Relaxed surfaces of ZrPd2Al5 (I4/mmm)

Miller indices refer to the conventional cell with roughly a = 4.1 Å, c = 15.0 Å. A slab's termination, or an adsorbate's site, needn't be the most stable one. Unless it was free, the lattice is the bulk crystal's, which may come from another functional.

A (114) slab (20 Al, 8 Pd and 4 Zr atoms), relaxed in r2SCAN:
32
Lattice="5.7936 0 0 2.8968 9.4913 0 0 0 22.1414" pbc="T T F"
Al 1.356 1.695 7.424
Al 4.437 1.694 7.423
Al 2.896 4.299 7.516
Pd 2.896 8.894 7.623
Al 4.361 6.809 7.679
Al 7.225 6.81 7.678
Zr 5.792 4.206 7.75
Pd 5.793 9.196 7.751
Al 4.343 9.395 9.747
Al 7.243 9.395 9.748
Pd 5.793 7.054 9.806
Al 5.793 2.406 9.942
Zr 2.897 2.453 9.942
Al 4.344 5.004 10.043
Al 7.244 5.005 10.042
Pd 2.897 7.331 10.068
Pd 2.897 5.229 12.073
Al 4.344 7.555 12.099
Al 7.243 7.556 12.099
Zr 5.794 0.615 12.199
Al 2.897 0.662 12.199
Pd 5.794 5.505 12.335
Al 1.45 3.164 12.394
Al 4.344 3.165 12.394
Pd 5.794 3.364 14.39
Zr 5.795 8.354 14.391
Pd 2.897 3.666 14.519
Al 4.362 5.749 14.463
Al 7.226 5.751 14.462
Al 2.897 8.26 14.625
Al 1.541 1.373 14.717
Al 4.254 1.374 14.718

A (114) slab with H added as an adsorbate (40 Al, 1 H, 16 Pd and 8 Zr atoms), relaxed in r2SCAN with the first 32 atoms held:
65
Lattice="2.8968 9.4913 0 -11.5872 0 0 0 0 22.1414" pbc="T T F"
Al -10.231 1.695 6.174
Al -7.151 1.694 6.173
Al -4.438 1.695 6.174
Al -1.357 1.694 6.173
Al -8.691 4.299 6.266
Al -2.897 4.299 6.266
Al -7.226 6.809 6.429
Al -4.362 6.81 6.428
Al -1.433 6.809 6.429
Al 1.431 6.81 6.428
Pd -8.691 8.894 6.373
Pd -2.897 8.894 6.373
Zr -5.795 4.206 6.5
Zr -0.001 4.206 6.5
Pd -5.794 9.196 6.501
Pd -0.001 9.196 6.501
Al -7.244 9.395 8.497
Al -4.344 9.395 8.498
Al -1.45 9.395 8.497
Al 1.45 9.395 8.498
Pd -5.794 7.054 8.556
Pd 0 7.054 8.556
Al -5.794 2.406 8.692
Al -0.001 2.406 8.692
Zr -8.691 2.453 8.692
Zr -2.897 2.453 8.692
Al -7.243 5.004 8.793
Al -4.344 5.005 8.792
Al -1.45 5.004 8.793
Al 1.45 5.005 8.792
Pd -8.691 7.331 8.818
Pd -2.897 7.331 8.818
Pd -8.695 5.232 10.824
Pd -2.9 5.24 10.829
Al -7.236 7.572 10.842
Al -1.433 7.558 10.828
Al 1.451 7.558 10.849
Zr 0 0.618 10.944
Al -4.346 7.56 10.851
Zr -5.8 0.615 10.956
Al -8.691 0.654 10.952
Al -2.902 0.665 10.951
Al -10.143 3.169 11.142
Al -7.234 3.189 11.119
Al -4.346 3.169 11.14
Al -1.456 3.168 11.137
Pd -5.8 5.519 11.092
Pd 0.002 5.505 11.084
Pd -5.802 3.369 13.141
Pd -0.016 3.371 13.134
Zr -0.005 8.352 13.142
Al -7.23 5.749 13.217
Al -4.373 5.726 13.218
Al -1.422 5.726 13.215
Al 1.432 5.761 13.214
Zr -5.763 8.376 13.182
Pd -8.703 3.673 13.271
Pd -2.903 3.653 13.27
Al -2.866 8.175 13.314
Al -10.092 1.382 13.449
Al -7.382 1.451 13.42
Al -8.688 8.264 13.351
Al -4.268 1.371 13.452
Al -1.55 1.374 13.467
H -4.322 9.307 14.265

A (114) slab (40 Al, 16 Pd and 8 Zr atoms), relaxed in r2SCAN with the first 32 atoms held:
64
Lattice="2.8968 9.4913 0 -11.5872 0 0 0 0 22.1414" pbc="T T F"
Al -10.231 1.695 6.174
Al -7.151 1.694 6.173
Al -4.438 1.695 6.174
Al -1.357 1.694 6.173
Al -8.691 4.299 6.266
Al -2.897 4.299 6.266
Al -7.226 6.809 6.429
Al -4.362 6.81 6.428
Al -1.433 6.809 6.429
Al 1.431 6.81 6.428
Pd -8.691 8.894 6.373
Pd -2.897 8.894 6.373
Zr -5.795 4.206 6.5
Zr -0.001 4.206 6.5
Pd -5.794 9.196 6.501
Pd -0.001 9.196 6.501
Al -7.244 9.395 8.497
Al -4.344 9.395 8.498
Al -1.45 9.395 8.497
Al 1.45 9.395 8.498
Pd -5.794 7.054 8.556
Pd 0 7.054 8.556
Al -5.794 2.406 8.692
Al -0.001 2.406 8.692
Zr -8.691 2.453 8.692
Zr -2.897 2.453 8.692
Al -7.243 5.004 8.793
Al -4.344 5.005 8.792
Al -1.45 5.004 8.793
Al 1.45 5.005 8.792
Pd -8.691 7.331 8.818
Pd -2.897 7.331 8.818
Pd -8.691 5.23 10.824
Pd -2.898 5.23 10.823
Al -7.243 7.558 10.846
Al -4.347 7.555 10.846
Al -1.449 7.557 10.846
Al 1.446 7.555 10.845
Al -8.69 0.662 10.949
Al -2.897 0.662 10.95
Zr -5.794 0.614 10.952
Zr 0 0.615 10.953
Al -10.138 3.167 11.142
Al -7.243 3.165 11.142
Al -4.345 3.167 11.142
Al -1.45 3.165 11.142
Pd -5.795 5.504 11.088
Pd -0.001 5.504 11.089
Pd -5.794 3.361 13.14
Pd 0.001 3.36 13.141
Zr -5.793 8.353 13.137
Zr -0.001 8.353 13.137
Al -7.229 5.749 13.211
Al -1.435 5.748 13.212
Al -4.359 5.75 13.211
Al 1.435 5.75 13.212
Pd -8.69 3.663 13.27
Pd -2.896 3.662 13.268
Al -8.689 8.256 13.364
Al -2.895 8.256 13.368
Al -10.045 1.371 13.463
Al -7.337 1.375 13.466
Al -4.251 1.373 13.464
Al -1.544 1.374 13.464

A (114) slab with CO added as an adsorbate (40 Al, 1 C, 1 O, 16 Pd and 8 Zr atoms), relaxed in r2SCAN with the first 32 atoms held:
66
Lattice="2.8968 9.4913 0 -11.5872 0 0 0 0 22.1414" pbc="T T F"
Al -10.231 1.695 6.174
Al -7.151 1.694 6.173
Al -4.438 1.695 6.174
Al -1.357 1.694 6.173
Al -8.691 4.299 6.266
Al -2.897 4.299 6.266
Al -7.226 6.809 6.429
Al -4.362 6.81 6.428
Al -1.433 6.809 6.429
Al 1.431 6.81 6.428
Pd -8.691 8.894 6.373
Pd -2.897 8.894 6.373
Zr -5.795 4.206 6.5
Zr -0.001 4.206 6.5
Pd -5.794 9.196 6.501
Pd -0.001 9.196 6.501
Al -7.244 9.395 8.497
Al -4.344 9.395 8.498
Al -1.45 9.395 8.497
Al 1.45 9.395 8.498
Pd -5.794 7.054 8.556
Pd 0 7.054 8.556
Al -5.794 2.406 8.692
Al -0.001 2.406 8.692
Zr -8.691 2.453 8.692
Zr -2.897 2.453 8.692
Al -7.243 5.004 8.793
Al -4.344 5.005 8.792
Al -1.45 5.004 8.793
Al 1.45 5.005 8.792
Pd -8.691 7.331 8.818
Pd -2.897 7.331 8.818
Pd -8.696 5.229 10.818
Pd -2.893 5.229 10.82
Al -7.26 7.55 10.847
Al -4.328 7.548 10.845
Al -1.444 7.559 10.846
Al 1.44 7.556 10.845
Al -8.691 0.669 10.93
Zr -5.798 0.615 10.956
Zr 0.003 0.611 10.956
Al -2.896 0.659 10.951
Al -10.142 3.172 11.137
Al -7.24 3.176 11.134
Al -4.344 3.173 11.137
Al -1.45 3.163 11.142
Pd -5.795 5.521 11.101
Pd -0.001 5.503 11.098
Pd -5.793 3.371 13.134
Pd 0.001 3.367 13.139
Zr 0 8.357 13.147
Al -7.224 5.748 13.227
Al -4.361 5.752 13.221
Al -1.439 5.758 13.22
Al 1.436 5.758 13.226
Zr -5.795 8.36 13.153
Pd -8.689 3.672 13.266
Pd -2.896 3.67 13.271
Al -8.697 8.251 13.366
Al -2.89 8.253 13.366
Al -10.042 1.393 13.453
Al -7.336 1.395 13.46
Al -4.253 1.382 13.467
Al -1.544 1.381 13.465
C -5.842 8.072 15.379
O -5.867 7.946 16.517

A (114) slab (25 Al, 10 Pd and 5 Zr atoms), relaxed in r2SCAN:
40
Lattice="5.7936 0 0 2.8968 9.4913 0 0 0 24.4359" pbc="T T F"
Al 1.358 1.665 7.436
Al 4.436 1.665 7.437
Al 2.897 4.279 7.5
Pd 2.896 8.874 7.632
Zr 5.794 4.187 7.725
Al 4.37 6.792 7.679
Al 7.217 6.792 7.678
Pd 5.793 9.164 7.772
Pd 5.794 7.031 9.847
Al 4.346 9.377 9.761
Al 7.241 9.377 9.761
Zr 2.897 2.432 9.945
Al 5.794 2.404 9.918
Al 4.347 4.972 10.028
Al 7.241 4.972 10.029
Pd 2.897 7.304 10.073
Pd 2.897 5.223 12.067
Al 4.347 7.602 12.095
Al 7.24 7.603 12.095
Al 2.897 0.65 12.218
Zr 5.794 0.65 12.218
Al 1.45 3.189 12.341
Al 4.344 3.189 12.341
Pd 5.793 5.569 12.368
Pd 5.794 3.487 14.363
Al 4.344 5.819 14.407
Al 7.243 5.819 14.407
Al 2.896 8.387 14.518
Zr 5.793 8.359 14.491
Pd 2.897 3.76 14.588
Al 1.449 1.415 14.675
Al 4.344 1.415 14.675
Pd 2.897 1.628 16.663
Zr 2.897 6.605 16.711
Pd 5.794 1.917 16.804
Al 1.474 4 16.757
Al 4.32 4 16.757
Al 5.793 6.512 16.935
Al 4.255 9.127 16.999
Al 7.332 9.126 17

A (101) slab (30 Al, 12 Pd and 6 Zr atoms), relaxed in r2SCAN:
48
Lattice="8.0566 0 0 2.0831 7.9241 0 0 0 26.8578" pbc="T T F"
Al 1.803 5.875 7.652
Al 2.639 3.455 8.066
Al 3.721 7.578 8.06
Pd 3.676 1.153 8.618
Pd 4.576 5.148 8.61
Al 5.549 2.799 8.844
Al 6.553 6.724 8.829
Zr 6.978 0.22 9.439
Zr 8.07 4.294 9.444
Al 1.388 1.748 9.862
Al 2.493 5.702 10.2
Pd 3.325 3.323 10.519
Pd 4.385 7.36 10.518
Al 4.547 0.924 10.901
Al 5.57 4.889 10.853
Al 7.014 2.396 11.373
Al 8.021 6.359 11.423
Al 1.385 3.84 11.974
Al 2.447 7.86 11.981
Pd 2.661 1.421 12.54
Pd 3.734 5.369 12.53
Al 4.559 3.033 12.905
Al 5.604 7.003 12.892
Zr 5.974 0.548 13.429
Zr 7.015 4.51 13.429
Al 8.426 2.017 13.966
Al 9.472 5.986 13.953
Pd 2.239 3.65 14.328
Pd 3.313 7.598 14.318
Al 3.526 1.159 14.877
Al 4.589 5.18 14.884
Al 6.009 2.66 15.435
Al 7.016 6.623 15.484
Al 7.4 0.171 15.956
Al 8.46 4.13 16.005
Pd 1.589 1.659 16.34
Pd 2.648 5.696 16.339
Al 3.481 3.318 16.658
Al 4.585 7.272 16.996
Zr 4.969 0.875 17.419
Zr 5.96 4.726 17.414
Al 7.477 2.295 18.029
Al 8.481 6.22 18.014
Pd 1.398 3.872 18.248
Pd 2.298 7.866 18.24
Al 2.252 1.441 18.798
Al 3.335 5.564 18.792
Al 4.17 3.145 19.205

A (116) slab (60 Al, 24 Pd and 12 Zr atoms), relaxed in r2SCAN:
96
Lattice="5.7936 0 0 0 22.9818 0 0 0 26.3713" pbc="T T F"
Zr 2.897 5.056 7.658
Al 0 5.375 7.687
Al 1.427 19.271 8.125
Al 4.367 19.271 8.125
Al 1.519 7.59 8.173
Al 4.274 7.59 8.173
Pd 0 21.264 8.25
Pd 0 9.575 8.545
Pd 2.897 21.393 8.541
Al 1.363 0.414 8.645
Al 4.431 0.414 8.645
Pd 2.897 9.803 8.752
Al 1.374 11.794 8.788
Al 4.42 11.794 8.788
Al 2.897 2.738 9.238
Zr 0 2.849 9.338
Al 2.897 14.23 9.342
Zr 0 14.133 9.568
Al 1.422 16.605 9.839
Al 4.372 16.605 9.839
Pd 2.897 18.634 10.021
Al 1.476 5.257 10.093
Al 4.317 5.257 10.093
Pd 2.897 7.314 10.349
Pd 0 18.974 10.419
Al 1.43 21.089 10.516
Al 4.363 21.089 10.516
Pd 0 7.493 10.607
Al 1.449 9.578 10.743
Al 4.345 9.578 10.743
Al 0 0.588 11.211
Zr 2.897 0.567 11.218
Al 0 11.992 11.39
Zr 2.897 12.024 11.432
Al 1.454 3.01 11.86
Al 4.34 3.01 11.86
Al 1.454 14.505 11.987
Al 4.34 14.505 11.987
Pd 0 16.553 12.011
Pd 0 5.045 12.124
Pd 2.897 16.801 12.32
Al 1.455 18.863 12.443
Al 4.339 18.863 12.443
Pd 2.897 5.327 12.456
Al 1.446 7.38 12.647
Al 4.347 7.38 12.647
Zr 0 21.333 13.082
Al 2.897 21.328 13.069
Zr 0 9.832 13.29
Al 2.897 9.837 13.302
Al 1.446 0.803 13.724
Al 4.347 0.803 13.724
Pd 2.897 2.856 13.916
Al 1.455 12.302 13.928
Al 4.339 12.302 13.928
Pd 2.897 14.364 14.051
Pd 0 3.138 14.247
Pd 0 14.611 14.36
Al 1.454 16.66 14.384
Al 4.34 16.66 14.384
Al 1.454 5.173 14.511
Al 4.34 5.173 14.511
Zr 2.897 19.141 14.939
Al 0 19.173 14.982
Al 0 7.595 15.16
Zr 2.897 7.616 15.153
Al 1.449 21.587 15.628
Al 4.345 21.587 15.628
Pd 0 0.69 15.764
Al 1.43 10.076 15.855
Al 4.363 10.076 15.855
Pd 2.897 0.869 16.022
Pd 0 12.19 15.952
Al 1.476 2.926 16.278
Al 4.317 2.926 16.278
Pd 2.897 12.531 16.35
Al 1.422 14.56 16.532
Al 4.372 14.56 16.532
Zr 0 17.032 16.803
Zr 0 5.335 17.033
Al 2.897 16.935 17.029
Al 2.897 5.445 17.133
Al 1.374 19.371 17.583
Al 4.42 19.371 17.583
Pd 2.897 21.362 17.619
Al 1.363 7.769 17.726
Al 4.431 7.769 17.726
Pd 2.897 9.772 17.83
Pd 0 21.59 17.826
Pd 0 9.901 18.122
Al 1.519 0.593 18.198
Al 4.274 0.593 18.198
Al 1.427 11.894 18.246
Al 4.367 11.894 18.246
Al 0 2.809 18.685
Zr 2.897 3.128 18.713

A (112) slab (20 Al, 8 Pd and 4 Zr atoms), relaxed in r2SCAN with the first 12 atoms held:
32
Lattice="5.7936 0 0 0 8.0566 0 0 0 25.1315" pbc="T T F"
Al 0 7.015 10.803
Zr 2.897 7.015 10.803
Al 1.448 4.543 11.403
Al 4.345 4.543 11.403
Pd 2.897 2.282 12.084
Pd 0 2.65 12.225
Al 1.448 0.389 12.906
Al 4.345 0.389 12.906
Zr 0 5.974 13.506
Al 2.897 5.974 13.506
Al 1.448 3.502 14.106
Al 4.345 3.502 14.106
Al 1.518 2.364 7.635
Al 4.276 2.364 7.635
Al 2.897 8.017 7.96
Zr 0 0.052 8.211
Al 1.335 5.663 8.62
Al 4.459 5.663 8.62
Pd 2.897 3.854 9.307
Pd 0 3.4 9.362
Al 1.431 1.456 10.243
Al 4.362 1.456 10.243
Pd 0 1.188 14.76
Pd 2.897 1.608 14.832
Al 1.474 7.367 15.732
Al 4.32 7.367 15.732
Zr 2.897 4.911 16.154
Al 0 4.866 16.332
Al 1.466 2.43 16.824
Al 4.328 2.43 16.824
Pd 2.897 0.396 17.452
Pd 0 0.519 17.509
